Relaxed point defects in WSeS (P-3m1)

Each is one defect in a periodic cell, named by the atoms that it adds and removes. Nearby atoms may have rearranged, and its site needn't be the most stable one. Unless it was free, the lattice is the bulk crystal's, which may come from another functional.

One interstitial Co atom (CoS18Se18W18, charge +3, atomic moments summing to 1.9 μB), relaxed in r2SCAN+rVV10:
55
Lattice="9.7007 0 0 4.8503 8.401 0 0 0 12.8296" pbc="T T T"
Co 3.253 1.854 0.475
S 1.593 0.896 1.59
S 4.917 0.895 1.588
S 8.105 0.928 1.575
S 6.494 3.726 1.565
S 9.718 3.727 1.565
S 3.253 3.775 1.586
S 4.876 6.52 1.574
S 8.106 6.519 1.565
S 11.336 6.522 1.571
W 3.248 1.851 3.128
W 6.49 1.866 3.092
W 9.704 1.866 3.092
W 4.883 4.651 3.091
W 8.098 4.651 3.08
W 11.312 4.655 3.093
W 6.489 7.433 3.093
W 9.708 7.432 3.095
W 12.948 7.45 3.085
Se 1.628 0.918 4.795
Se 4.877 0.918 4.796
Se 8.102 0.92 4.79
Se 3.253 3.733 4.795
Se 6.494 3.728 4.797
Se 9.715 3.727 4.797
Se 4.867 6.523 4.79
Se 8.103 6.518 4.798
Se 11.34 6.525 4.793
Se 6.458 1.846 8.047
Se 9.666 1.844 8.047
Se 4.84 4.649 8.046
Se 11.284 4.649 8.046
Se 6.442 7.427 8.047
Se 9.681 7.426 8.046
Se 3.212 1.841 8.051
Se 8.063 4.641 8.067
Se 12.911 7.439 8.063
W 1.569 0.894 9.729
W 4.868 0.892 9.728
W 3.217 3.754 9.728
W 8.068 0.916 9.759
W 6.448 3.711 9.759
W 9.69 3.71 9.759
W 4.837 6.511 9.759
W 8.068 6.52 9.759
W 11.299 6.512 9.759
S 3.211 1.842 11.141
S 6.445 1.836 11.269
S 9.676 1.835 11.269
S 4.824 4.645 11.27
S 8.062 4.641 11.269
S 11.296 4.645 11.272
S 6.439 7.442 11.269
S 9.682 7.441 11.272
S 12.911 7.44 11.275

One interstitial Co atom (CoS18Se18W18, charge +1, atomic moments summing to 1.9 μB), loosely relaxed in r2SCAN+rVV10:
55
Lattice="9.7007 0 0 4.8503 8.401 0 0 0 12.8296" pbc="T T T"
Co 3.125 1.872 0.463
S 1.541 0.88 1.603
S 4.848 0.936 1.592
S 8.064 0.936 1.593
S 6.461 3.739 1.59
S 9.689 3.73 1.587
S 3.244 3.766 1.602
S 4.842 6.529 1.598
S 8.068 6.53 1.589
S 11.304 6.536 1.588
W 6.454 1.874 3.117
W 9.669 1.863 3.125
W 4.851 4.666 3.129
W 8.073 4.661 3.112
W 11.295 4.664 3.114
W 6.45 7.441 3.137
W 9.677 7.455 3.114
W 12.918 7.462 3.116
W 3.212 1.862 3.161
Se 1.596 0.927 4.828
Se 4.848 0.928 4.818
Se 8.067 0.931 4.818
Se 3.223 3.745 4.823
Se 6.47 3.734 4.822
Se 9.692 3.736 4.818
Se 4.834 6.533 4.827
Se 8.084 6.526 4.823
Se 11.305 6.534 4.809
Se 3.25 1.868 8.017
Se 6.494 1.872 8.011
Se 9.705 1.87 8.016
Se 4.875 4.676 8.01
Se 8.098 4.668 8.03
Se 11.319 4.674 8.011
Se 6.479 7.459 8.014
Se 9.715 7.454 8.011
Se 12.945 7.467 8.028
W 1.618 0.927 9.697
W 4.899 0.922 9.693
W 8.103 0.942 9.721
W 6.483 3.737 9.718
W 9.724 3.736 9.719
W 3.254 3.772 9.691
W 4.872 6.538 9.719
W 8.103 6.545 9.719
W 11.331 6.535 9.718
S 3.266 1.876 11.155
S 6.481 1.863 11.242
S 9.72 1.863 11.243
S 4.86 4.669 11.24
S 8.098 4.668 11.244
S 11.336 4.667 11.244
S 6.479 7.473 11.243
S 9.718 7.47 11.244
S 12.947 7.466 11.245

One interstitial Co atom (CoS18Se18W18, charge -1), loosely relaxed in r2SCAN+rVV10:
55
Lattice="9.7007 0 0 4.8503 8.401 0 0 0 12.8296" pbc="T T T"
Co 3.228 1.862 0.569
S 1.582 0.915 1.495
S 4.886 0.925 1.496
S 6.471 3.737 1.548
S 9.702 3.736 1.548
S 3.242 3.764 1.491
S 8.087 6.534 1.548
S 8.085 0.943 1.554
S 4.856 6.531 1.552
S 11.319 6.534 1.556
W 3.228 1.861 3.084
W 6.466 1.874 3.083
W 9.694 1.873 3.084
W 4.855 4.66 3.082
W 8.084 4.666 3.078
W 11.312 4.655 3.08
W 6.471 7.456 3.082
W 9.69 7.463 3.08
W 12.935 7.466 3.074
Se 1.623 0.936 4.778
Se 4.844 0.938 4.776
Se 8.084 0.932 4.776
Se 3.235 3.724 4.777
Se 6.473 3.738 4.78
Se 9.7 3.736 4.78
Se 4.85 6.534 4.775
Se 8.086 6.533 4.779
Se 11.321 6.535 4.771
Se 3.23 1.867 8.066
Se 6.465 1.868 8.054
Se 9.695 1.867 8.054
Se 4.851 4.666 8.054
Se 8.083 4.667 8.062
Se 11.312 4.667 8.056
Se 6.464 7.464 8.052
Se 9.698 7.466 8.054
Se 12.931 7.466 8.059
W 1.612 0.932 9.751
W 4.853 0.933 9.753
W 8.084 0.938 9.755
W 3.234 3.742 9.754
W 6.467 3.735 9.755
W 9.705 3.732 9.757
W 4.854 6.535 9.755
W 8.084 6.542 9.756
W 11.316 6.537 9.753
S 3.224 1.865 11.316
S 6.46 1.864 11.283
S 9.701 1.86 11.284
S 4.846 4.665 11.283
S 8.083 4.666 11.283
S 11.317 4.667 11.283
S 6.464 7.47 11.285
S 9.699 7.469 11.284
S 12.932 7.466 11.282

One interstitial Co atom (CoS18Se18W18, atomic moments summing to 0.9 μB), loosely relaxed in r2SCAN+rVV10:
55
Lattice="9.7007 0 0 4.8503 8.401 0 0 0 12.8296" pbc="T T T"
Co 3.216 1.86 0.535
S 1.594 0.926 1.519
S 4.858 0.936 1.525
S 3.235 3.74 1.523
S 6.461 3.734 1.546
S 9.701 3.736 1.548
S 8.082 6.539 1.548
S 8.083 0.941 1.552
S 4.851 6.536 1.551
S 11.316 6.536 1.551
W 3.225 1.861 3.121
W 6.461 1.865 3.072
W 9.691 1.866 3.079
W 4.842 4.664 3.072
W 8.075 4.663 3.067
W 11.308 4.661 3.077
W 6.46 7.462 3.078
W 9.69 7.462 3.078
W 12.93 7.466 3.072
Se 1.605 0.929 4.783
Se 4.856 0.928 4.781
Se 8.079 0.932 4.773
Se 3.23 3.743 4.781
Se 6.465 3.736 4.768
Se 9.693 3.738 4.771
Se 4.844 6.534 4.772
Se 8.081 6.531 4.77
Se 11.319 6.536 4.77
Se 3.236 1.867 8.068
Se 6.474 1.87 8.055
Se 9.7 1.868 8.056
Se 4.859 4.668 8.056
Se 8.088 4.667 8.066
Se 11.315 4.669 8.056
Se 6.47 7.461 8.055
Se 9.703 7.461 8.055
Se 12.937 7.466 8.062
W 1.612 0.928 9.75
W 4.869 0.928 9.748
W 3.24 3.752 9.749
W 8.09 0.939 9.758
W 6.472 3.735 9.76
W 9.711 3.734 9.76
W 4.86 6.535 9.758
W 8.09 6.541 9.76
W 11.322 6.536 9.755
S 3.237 1.867 11.274
S 6.467 1.861 11.284
S 9.705 1.86 11.284
S 4.85 4.666 11.285
S 8.087 4.666 11.285
S 11.324 4.668 11.284
S 6.467 7.469 11.285
S 9.707 7.468 11.285
S 12.936 7.466 11.283

One interstitial Co atom (CoS18Se18W18, charge +2, atomic moments summing to 2.8 μB), loosely relaxed in r2SCAN+rVV10:
55
Lattice="9.7007 0 0 4.8503 8.401 0 0 0 12.8296" pbc="T T T"
Co 3.248 1.855 0.483
S 1.592 0.898 1.587
S 4.909 0.899 1.587
S 8.101 0.929 1.577
S 6.493 3.727 1.569
S 9.714 3.727 1.569
S 3.252 3.769 1.585
S 4.873 6.519 1.576
S 8.103 6.518 1.569
S 11.332 6.521 1.573
W 3.247 1.851 3.135
W 6.489 1.869 3.102
W 9.703 1.868 3.102
W 4.883 4.65 3.101
W 8.098 4.652 3.093
W 11.311 4.653 3.103
W 6.489 7.435 3.102
W 9.705 7.435 3.104
W 12.946 7.45 3.092
Se 1.627 0.918 4.803
Se 4.874 0.918 4.803
Se 8.1 0.918 4.797
Se 3.251 3.73 4.802
Se 6.49 3.726 4.805
Se 9.714 3.724 4.806
Se 4.864 6.522 4.797
Se 8.101 6.518 4.807
Se 11.337 6.523 4.799
Se 3.215 1.842 8.047
Se 6.458 1.846 8.038
Se 9.671 1.845 8.039
Se 4.841 4.649 8.038
Se 11.289 4.649 8.038
Se 6.446 7.431 8.039
Se 9.684 7.43 8.038
Se 8.066 4.643 8.055
Se 12.914 7.441 8.052
W 1.571 0.894 9.722
W 4.867 0.893 9.721
W 8.068 0.914 9.747
W 3.218 3.75 9.721
W 6.45 3.711 9.746
W 9.69 3.71 9.746
W 4.837 6.511 9.747
W 8.069 6.518 9.746
W 11.301 6.511 9.747
S 3.213 1.843 11.16
S 6.449 1.838 11.266
S 9.678 1.837 11.266
S 4.829 4.644 11.267
S 8.065 4.642 11.267
S 11.298 4.645 11.269
S 6.443 7.441 11.266
S 9.684 7.44 11.269
S 12.914 7.44 11.272

One interstitial Co atom (CoS18Se18W18, charge +2, atomic moments summing to 2.8 μB), loosely relaxed in HSE06:
55
Lattice="9.7007 0 0 4.8503 8.401 0 0 0 12.8296" pbc="T T T"
Co 3.247 1.856 0.44
S 8.095 0.925 1.639
S 6.486 3.726 1.63
S 9.707 3.727 1.628
S 4.865 6.52 1.638
S 8.097 6.515 1.628
S 11.327 6.521 1.633
S 1.586 0.896 1.667
S 4.906 0.894 1.666
S 3.244 3.774 1.666
W 6.488 1.865 3.145
W 9.693 1.865 3.145
W 4.878 4.656 3.145
W 8.092 4.651 3.133
W 11.304 4.659 3.146
W 6.479 7.43 3.146
W 9.704 7.429 3.146
W 12.94 7.45 3.14
W 3.24 1.85 3.172
Se 1.617 0.915 4.822
Se 4.872 0.914 4.822
Se 8.094 0.918 4.822
Se 3.244 3.734 4.821
Se 6.487 3.726 4.827
Se 9.705 3.726 4.827
Se 4.859 6.522 4.823
Se 8.095 6.513 4.828
Se 11.33 6.522 4.825
Se 3.221 1.842 8.027
Se 6.47 1.848 8.016
Se 9.673 1.846 8.017
Se 8.072 4.643 8.036
Se 4.851 4.653 8.015
Se 11.291 4.653 8.014
Se 6.449 7.427 8.016
Se 9.691 7.426 8.014
Se 12.92 7.441 8.035
W 1.572 0.892 9.675
W 4.879 0.89 9.675
W 8.075 0.918 9.706
W 6.455 3.711 9.703
W 9.698 3.71 9.703
W 3.224 3.758 9.675
W 4.845 6.51 9.706
W 8.075 6.521 9.703
W 11.303 6.51 9.705
S 3.221 1.843 11.074
S 6.454 1.839 11.208
S 9.686 1.838 11.208
S 4.835 4.644 11.209
S 8.072 4.643 11.207
S 11.305 4.645 11.211
S 6.45 7.443 11.208
S 9.69 7.441 11.211
S 12.919 7.441 11.212

One interstitial Co atom (CoS18Se18W18, charge +1, atomic moments summing to 1.9 μB), loosely relaxed in HSE06:
55
Lattice="9.7007 0 0 4.8503 8.401 0 0 0 12.8296" pbc="T T T"
Co 3.103 1.848 0.434
S 4.855 0.923 1.638
S 8.061 0.933 1.636
S 6.455 3.736 1.63
S 9.679 3.727 1.63
S 3.23 3.766 1.647
S 4.836 6.527 1.639
S 8.06 6.527 1.63
S 11.299 6.532 1.628
S 1.519 0.878 1.655
W 6.45 1.871 3.14
W 4.845 4.663 3.148
W 8.065 4.66 3.136
W 11.284 4.661 3.137
W 9.672 7.449 3.137
W 12.91 7.459 3.14
W 3.203 1.857 3.159
W 9.657 1.866 3.154
W 6.444 7.435 3.16
Se 1.592 0.927 4.821
Se 4.833 0.928 4.81
Se 8.057 0.927 4.822
Se 3.214 3.735 4.812
Se 6.461 3.732 4.822
Se 9.683 3.738 4.822
Se 4.825 6.527 4.828
Se 8.077 6.523 4.825
Se 11.298 6.531 4.812
Se 3.26 1.872 8.021
Se 6.504 1.875 8.013
Se 9.714 1.873 8.017
Se 4.885 4.682 8.011
Se 8.106 4.671 8.03
Se 11.326 4.68 8.011
Se 6.487 7.464 8.016
Se 9.724 7.457 8.012
Se 12.954 7.471 8.03
W 1.627 0.932 9.678
W 4.909 0.925 9.674
W 8.112 0.946 9.7
W 6.491 3.741 9.697
W 9.732 3.74 9.697
W 3.262 3.778 9.67
W 4.881 6.542 9.699
W 8.111 6.548 9.697
W 11.339 6.539 9.697
S 3.277 1.885 11.111
S 6.49 1.867 11.202
S 9.729 1.868 11.203
S 4.869 4.673 11.201
S 8.106 4.671 11.203
S 11.343 4.671 11.202
S 6.49 7.477 11.203
S 9.726 7.473 11.203
S 12.955 7.47 11.205

One interstitial Co atom (CoS18Se18W18, atomic moments summing to 1 μB), loosely relaxed in HSE06:
55
Lattice="9.7007 0 0 4.8503 8.401 0 0 0 12.8296" pbc="T T T"
Co 3.146 1.903 0.511
S 1.535 0.862 1.586
S 4.875 0.921 1.596
S 8.071 0.937 1.618
S 6.469 3.746 1.621
S 9.687 3.737 1.611
S 3.254 3.823 1.597
S 4.844 6.532 1.622
S 8.073 6.518 1.614
S 11.306 6.537 1.621
W 3.208 1.877 3.091
W 6.462 1.884 3.125
W 9.676 1.875 3.126
W 4.863 4.675 3.142
W 8.08 4.664 3.13
W 11.296 4.66 3.124
W 6.46 7.428 3.139
W 9.671 7.451 3.124
W 12.923 7.465 3.124
Se 1.623 0.938 4.787
Se 4.819 0.946 4.78
Se 8.074 0.936 4.799
Se 3.226 3.718 4.793
Se 6.475 3.734 4.816
Se 9.695 3.731 4.809
Se 4.838 6.538 4.816
Se 8.083 6.526 4.816
Se 11.302 6.533 4.794
Se 3.246 1.864 8.042
Se 6.482 1.867 8.032
Se 9.704 1.867 8.03
Se 4.865 4.668 8.031
Se 8.095 4.666 8.04
Se 11.323 4.669 8.031
Se 6.476 7.46 8.028
Se 9.712 7.461 8.032
Se 12.943 7.465 8.04
W 1.618 0.926 9.699
W 4.88 0.925 9.706
W 8.098 0.938 9.714
W 6.48 3.735 9.711
W 9.718 3.733 9.711
W 3.248 3.751 9.703
W 4.868 6.535 9.712
W 8.098 6.54 9.711
W 11.329 6.534 9.712
S 3.246 1.86 11.188
S 6.477 1.864 11.22
S 9.714 1.861 11.218
S 4.859 4.665 11.218
S 8.095 4.666 11.218
S 11.33 4.664 11.219
S 6.477 7.469 11.218
S 9.713 7.464 11.222
S 12.945 7.465 11.219

One interstitial Co atom (CoS18Se18W18, charge -1), relaxed in HSE06:
55
Lattice="9.7007 0 0 4.8503 8.401 0 0 0 12.8296" pbc="T T T"
Co 3.228 1.861 0.579
S 1.581 0.915 1.519
S 4.884 0.926 1.52
S 3.241 3.764 1.517
S 8.084 0.941 1.581
S 6.47 3.737 1.578
S 9.7 3.736 1.576
S 4.853 6.531 1.579
S 8.085 6.533 1.575
S 11.318 6.534 1.583
W 3.228 1.862 3.075
W 6.466 1.873 3.089
W 9.692 1.873 3.089
W 4.854 4.66 3.088
W 8.083 4.666 3.086
W 11.311 4.654 3.085
W 6.469 7.456 3.088
W 9.687 7.464 3.085
W 12.933 7.466 3.081
Se 1.628 0.94 4.754
Se 4.841 0.942 4.754
Se 8.086 0.934 4.758
Se 3.236 3.721 4.755
Se 6.474 3.739 4.762
Se 9.701 3.737 4.762
Se 4.852 6.536 4.756
Se 8.086 6.535 4.76
Se 11.319 6.535 4.75
Se 3.229 1.866 8.087
Se 6.462 1.866 8.073
Se 9.696 1.864 8.073
Se 4.848 4.663 8.074
Se 8.082 4.665 8.078
Se 11.313 4.664 8.075
Se 6.464 7.464 8.071
Se 9.697 7.466 8.073
Se 12.931 7.465 8.075
W 8.085 0.939 9.748
W 6.468 3.735 9.748
W 9.707 3.733 9.749
W 4.857 6.536 9.748
W 8.087 6.542 9.748
W 11.318 6.537 9.746
W 1.617 0.934 9.751
W 4.852 0.935 9.753
W 3.235 3.739 9.754
S 3.226 1.865 11.303
S 6.462 1.865 11.256
S 9.702 1.861 11.257
S 4.848 4.665 11.256
S 8.084 4.666 11.254
S 11.317 4.667 11.256
S 6.465 7.469 11.258
S 9.701 7.468 11.257
S 12.933 7.466 11.252

One interstitial Co atom (CoS18Se18W18, charge +3, atomic moments summing to 1.9 μB), loosely relaxed in HSE06:
55
Lattice="9.7007 0 0 4.8503 8.401 0 0 0 12.8296" pbc="T T T"
Co 3.252 1.855 0.447
S 4.916 0.893 1.649
S 8.104 0.927 1.621
S 6.495 3.727 1.61
S 9.716 3.728 1.608
S 3.252 3.776 1.649
S 4.875 6.521 1.62
S 8.106 6.517 1.607
S 11.337 6.523 1.615
S 1.592 0.896 1.654
W 6.494 1.867 3.122
W 9.7 1.868 3.124
W 4.884 4.655 3.122
W 8.099 4.652 3.108
W 11.31 4.66 3.123
W 6.488 7.43 3.124
W 9.711 7.429 3.123
W 12.949 7.451 3.116
W 3.247 1.85 3.154
Se 1.623 0.916 4.804
Se 4.881 0.916 4.802
Se 8.102 0.921 4.801
Se 3.252 3.738 4.801
Se 6.497 3.73 4.806
Se 9.712 3.73 4.808
Se 4.867 6.523 4.802
Se 8.104 6.514 4.808
Se 11.339 6.525 4.803
Se 3.212 1.841 8.045
Se 6.464 1.846 8.037
Se 9.662 1.843 8.038
Se 4.844 4.653 8.037
Se 11.282 4.652 8.035
Se 6.44 7.424 8.038
Se 9.683 7.423 8.035
Se 8.064 4.642 8.061
Se 12.911 7.439 8.057
W 1.564 0.891 9.698
W 4.873 0.888 9.696
W 8.068 0.915 9.731
W 6.446 3.71 9.73
W 9.692 3.708 9.729
W 3.217 3.759 9.696
W 4.838 6.511 9.731
W 8.068 6.522 9.729
W 11.295 6.509 9.73
S 3.213 1.842 11.082
S 6.445 1.834 11.223
S 9.677 1.834 11.223
S 4.824 4.644 11.224
S 8.062 4.641 11.219
S 11.297 4.644 11.225
S 6.439 7.442 11.223
S 9.682 7.441 11.225
S 12.909 7.439 11.227

One interstitial Fe atom (FeS18Se18W18, charge +2, atomic moments summing to 3.7 μB), loosely relaxed in r2SCAN+rVV10:
55
Lattice="9.7007 0 0 4.8503 8.401 0 0 0 12.8296" pbc="T T T"
Fe 3.258 1.873 0.461
S 1.566 0.887 1.609
S 4.912 0.908 1.619
S 8.092 0.93 1.61
S 6.485 3.728 1.6
S 9.709 3.726 1.595
S 3.258 3.776 1.62
S 4.866 6.517 1.609
S 8.096 6.52 1.595
S 11.328 6.524 1.596
W 6.487 1.874 3.14
W 9.696 1.866 3.136
W 4.884 4.654 3.141
W 8.092 4.653 3.12
W 11.304 4.658 3.128
W 6.481 7.435 3.136
W 9.702 7.433 3.129
W 12.939 7.451 3.126
W 3.236 1.849 3.159
Se 1.62 0.918 4.832
Se 4.866 0.917 4.828
Se 8.096 0.918 4.83
Se 3.242 3.73 4.827
Se 6.49 3.729 4.84
Se 9.709 3.728 4.833
Se 4.859 6.526 4.831
Se 8.098 6.518 4.833
Se 11.329 6.524 4.827
Se 3.22 1.84 8.018
Se 6.466 1.845 8.009
Se 9.673 1.845 8.01
Se 4.848 4.648 8.008
Se 8.073 4.642 8.03
Se 11.293 4.65 8.009
Se 6.451 7.426 8.01
Se 9.69 7.427 8.009
Se 12.919 7.439 8.025
W 1.568 0.888 9.688
W 4.879 0.889 9.687
W 8.073 0.912 9.719
W 6.455 3.709 9.717
W 9.697 3.709 9.719
W 3.224 3.754 9.687
W 4.842 6.508 9.719
W 8.075 6.517 9.718
W 11.306 6.509 9.719
S 3.216 1.837 11.107
S 6.454 1.837 11.24
S 9.683 1.835 11.239
S 4.835 4.641 11.241
S 8.071 4.641 11.243
S 11.305 4.644 11.245
S 6.448 7.438 11.24
S 9.691 7.438 11.244
S 12.919 7.439 11.247

One interstitial Fe atom (FeS18Se18W18, charge +4, atomic moments summing to 3.7 μB), loosely relaxed in r2SCAN+rVV10:
55
Lattice="9.7007 0 0 4.8503 8.401 0 0 0 12.8296" pbc="T T T"
Fe 3.256 1.887 0.442
S 1.581 0.912 1.629
S 4.927 0.894 1.624
S 8.097 0.937 1.61
S 6.483 3.733 1.597
S 9.708 3.736 1.595
S 3.233 3.785 1.637
S 4.864 6.528 1.601
S 8.096 6.526 1.592
S 11.327 6.526 1.601
W 6.485 1.877 3.129
W 9.692 1.881 3.128
W 4.873 4.661 3.122
W 8.089 4.658 3.109
W 11.292 4.666 3.133
W 6.477 7.439 3.119
W 9.698 7.434 3.128
W 12.938 7.456 3.114
W 3.242 1.855 3.161
Se 1.617 0.925 4.823
Se 4.872 0.923 4.826
Se 8.093 0.928 4.821
Se 3.241 3.741 4.825
Se 6.484 3.74 4.827
Se 9.699 3.738 4.833
Se 4.857 6.533 4.818
Se 8.091 6.526 4.826
Se 11.329 6.536 4.825
Se 3.222 1.831 8.025
Se 6.474 1.837 8.015
Se 9.67 1.836 8.016
Se 4.853 4.644 8.018
Se 8.073 4.633 8.046
Se 11.292 4.643 8.017
Se 6.448 7.412 8.017
Se 9.693 7.414 8.016
Se 12.919 7.43 8.038
W 1.567 0.877 9.688
W 4.892 0.878 9.692
W 8.08 0.906 9.733
W 6.455 3.697 9.732
W 9.702 3.702 9.732
W 3.23 3.757 9.693
W 4.842 6.507 9.734
W 8.081 6.517 9.732
W 11.306 6.498 9.734
S 3.22 1.825 11.077
S 6.456 1.824 11.239
S 9.688 1.826 11.235
S 4.835 4.635 11.238
S 8.07 4.633 11.233
S 11.306 4.633 11.241
S 6.448 7.436 11.236
S 9.693 7.432 11.24
S 12.917 7.432 11.245

One interstitial Fe atom (FeS18Se18W18, atomic moments summing to 1.9 μB), loosely relaxed in r2SCAN+rVV10:
55
Lattice="9.7007 0 0 4.8503 8.401 0 0 0 12.8296" pbc="T T T"
Fe 3.149 1.825 0.502
S 1.528 0.887 1.548
S 4.852 0.941 1.566
S 8.066 0.936 1.577
S 3.235 3.73 1.567
S 6.459 3.732 1.573
S 9.688 3.727 1.573
S 4.838 6.522 1.577
S 8.07 6.529 1.572
S 11.306 6.53 1.575
W 3.228 1.863 3.143
W 6.455 1.869 3.107
W 9.672 1.862 3.113
W 4.844 4.655 3.106
W 8.07 4.659 3.097
W 11.297 4.651 3.101
W 6.45 7.445 3.111
W 9.676 7.458 3.1
W 12.919 7.461 3.097
Se 1.606 0.927 4.807
Se 4.847 0.923 4.81
Se 8.07 0.925 4.805
Se 3.221 3.737 4.81
Se 6.465 3.734 4.806
Se 9.687 3.734 4.804
Se 4.835 6.529 4.802
Se 8.078 6.525 4.802
Se 11.305 6.529 4.79
Se 3.249 1.875 8.034
Se 6.492 1.878 8.026
Se 9.71 1.875 8.032
Se 4.875 4.681 8.027
Se 8.1 4.674 8.044
Se 11.32 4.679 8.027
Se 6.481 7.468 8.03
Se 9.714 7.463 8.026
Se 12.947 7.473 8.041
W 1.624 0.937 9.719
W 4.888 0.931 9.709
W 8.102 0.946 9.735
W 6.482 3.741 9.733
W 9.722 3.74 9.735
W 3.253 3.769 9.71
W 4.872 6.544 9.734
W 8.102 6.549 9.734
W 11.331 6.542 9.731
S 3.267 1.887 11.218
S 6.476 1.867 11.256
S 9.72 1.867 11.261
S 4.859 4.672 11.256
S 8.097 4.673 11.261
S 11.336 4.673 11.258
S 6.48 7.48 11.26
S 9.717 7.477 11.258
S 12.945 7.472 11.259

One interstitial Fe atom (FeS18Se18W18, charge -2), loosely relaxed in r2SCAN+rVV10:
55
Lattice="9.7007 0 0 4.8503 8.401 0 0 0 12.8296" pbc="T T T"
Fe 3.231 1.862 0.574
S 1.591 0.922 1.489
S 4.878 0.934 1.49
S 3.245 3.752 1.486
S 8.086 0.949 1.566
S 6.47 3.737 1.554
S 9.706 3.735 1.556
S 4.859 6.53 1.563
S 8.088 6.538 1.557
S 11.32 6.534 1.569
W 3.227 1.862 3.104
W 6.461 1.878 3.094
W 9.699 1.875 3.096
W 11.315 4.65 3.092
W 4.854 4.656 3.092
W 8.085 4.666 3.085
W 6.474 7.459 3.095
W 9.687 7.467 3.093
W 12.937 7.467 3.081
Se 1.621 0.935 4.796
Se 4.844 0.938 4.792
Se 8.083 0.932 4.782
Se 3.236 3.725 4.794
Se 6.476 3.739 4.789
Se 9.698 3.737 4.79
Se 4.849 6.535 4.782
Se 8.085 6.532 4.787
Se 11.324 6.537 4.777
Se 3.229 1.868 8.049
Se 6.466 1.869 8.042
Se 9.692 1.866 8.042
Se 4.853 4.665 8.044
Se 11.31 4.666 8.046
Se 6.463 7.461 8.039
Se 9.698 7.464 8.043
Se 8.084 4.666 8.057
Se 12.931 7.465 8.051
W 1.614 0.931 9.736
W 4.849 0.934 9.737
W 8.082 0.938 9.746
W 3.233 3.738 9.74
W 6.465 3.733 9.747
W 9.708 3.727 9.75
W 4.856 6.534 9.745
W 8.083 6.546 9.747
W 11.315 6.536 9.743
S 3.22 1.865 11.333
S 6.453 1.862 11.273
S 9.705 1.854 11.276
S 4.842 4.662 11.273
S 8.083 4.666 11.274
S 11.32 4.664 11.274
S 6.463 7.475 11.277
S 9.698 7.474 11.274
S 12.931 7.466 11.272

One interstitial Fe atom (FeS18Se18W18, charge -1, atomic moments summing to 1 μB), loosely relaxed in r2SCAN+rVV10:
55
Lattice="9.7007 0 0 4.8503 8.401 0 0 0 12.8296" pbc="T T T"
Fe 3.174 1.903 0.532
S 1.571 0.879 1.52
S 3.26 3.793 1.528
S 4.831 0.948 1.571
S 8.079 0.945 1.584
S 6.466 3.745 1.58
S 9.699 3.736 1.573
S 4.85 6.535 1.579
S 8.081 6.53 1.579
S 11.309 6.534 1.587
W 3.215 1.875 3.144
W 6.455 1.882 3.105
W 9.699 1.874 3.115
W 4.85 4.674 3.114
W 8.08 4.665 3.106
W 11.311 4.652 3.115
W 6.461 7.448 3.116
W 9.676 7.462 3.114
W 12.93 7.464 3.1
Se 1.613 0.93 4.819
Se 4.846 0.936 4.811
Se 8.08 0.936 4.794
Se 3.233 3.736 4.823
Se 6.47 3.738 4.811
Se 9.693 3.733 4.812
Se 4.839 6.539 4.813
Se 8.08 6.527 4.813
Se 11.313 6.532 4.796
Se 3.24 1.863 8.026
Se 6.482 1.87 8.021
Se 9.699 1.866 8.023
Se 4.864 4.667 8.023
Se 8.093 4.665 8.04
Se 11.317 4.666 8.024
Se 6.471 7.457 8.02
Se 9.707 7.455 8.021
Se 12.939 7.463 8.034
W 1.616 0.924 9.71
W 4.871 0.923 9.708
W 8.091 0.937 9.728
W 3.244 3.745 9.711
W 6.473 3.733 9.728
W 9.716 3.728 9.728
W 4.864 6.532 9.728
W 8.092 6.543 9.729
W 11.323 6.532 9.725
S 3.247 1.854 11.249
S 6.465 1.859 11.253
S 9.711 1.855 11.254
S 4.849 4.661 11.253
S 8.091 4.665 11.255
S 11.33 4.661 11.252
S 6.471 7.473 11.256
S 9.71 7.469 11.255
S 12.938 7.464 11.253

One interstitial Fe atom (FeS18Se18W18, charge +1, atomic moments summing to 2.8 μB), loosely relaxed in r2SCAN+rVV10:
55
Lattice="9.7007 0 0 4.8503 8.401 0 0 0 12.8296" pbc="T T T"
Fe 3.24 1.862 0.447
S 1.588 0.906 1.635
S 4.884 0.911 1.636
S 8.087 0.931 1.61
S 6.473 3.727 1.607
S 9.705 3.728 1.605
S 3.239 3.756 1.634
S 4.858 6.522 1.61
S 8.089 6.525 1.604
S 11.32 6.524 1.607
W 6.477 1.865 3.142
W 9.689 1.865 3.142
W 4.863 4.657 3.142
W 8.085 4.655 3.128
W 11.304 4.66 3.141
W 6.47 7.438 3.142
W 9.698 7.439 3.141
W 12.933 7.454 3.13
W 3.232 1.851 3.191
Se 1.608 0.916 4.846
Se 4.868 0.917 4.845
Se 8.088 0.921 4.834
Se 3.238 3.737 4.845
Se 6.481 3.731 4.839
Se 9.699 3.728 4.839
Se 4.851 6.526 4.834
Se 8.089 6.519 4.838
Se 11.327 6.527 4.835
Se 3.227 1.839 7.999
Se 6.476 1.845 8.001
Se 9.679 1.843 8.002
Se 4.858 4.648 8.001
Se 8.078 4.64 8.023
Se 11.297 4.648 8
Se 6.457 7.423 8.001
Se 9.696 7.423 8
Se 12.926 7.438 8.021
W 1.588 0.892 9.674
W 4.879 0.891 9.673
W 8.082 0.913 9.712
W 3.231 3.746 9.673
W 6.463 3.708 9.709
W 9.705 3.707 9.709
W 4.853 6.508 9.711
W 8.083 6.517 9.709
W 11.311 6.507 9.71
S 3.228 1.839 11.112
S 6.456 1.833 11.231
S 9.7 1.832 11.231
S 4.838 4.636 11.232
S 8.08 4.64 11.234
S 11.318 4.637 11.234
S 6.459 7.445 11.232
S 9.697 7.445 11.234
S 12.927 7.438 11.238
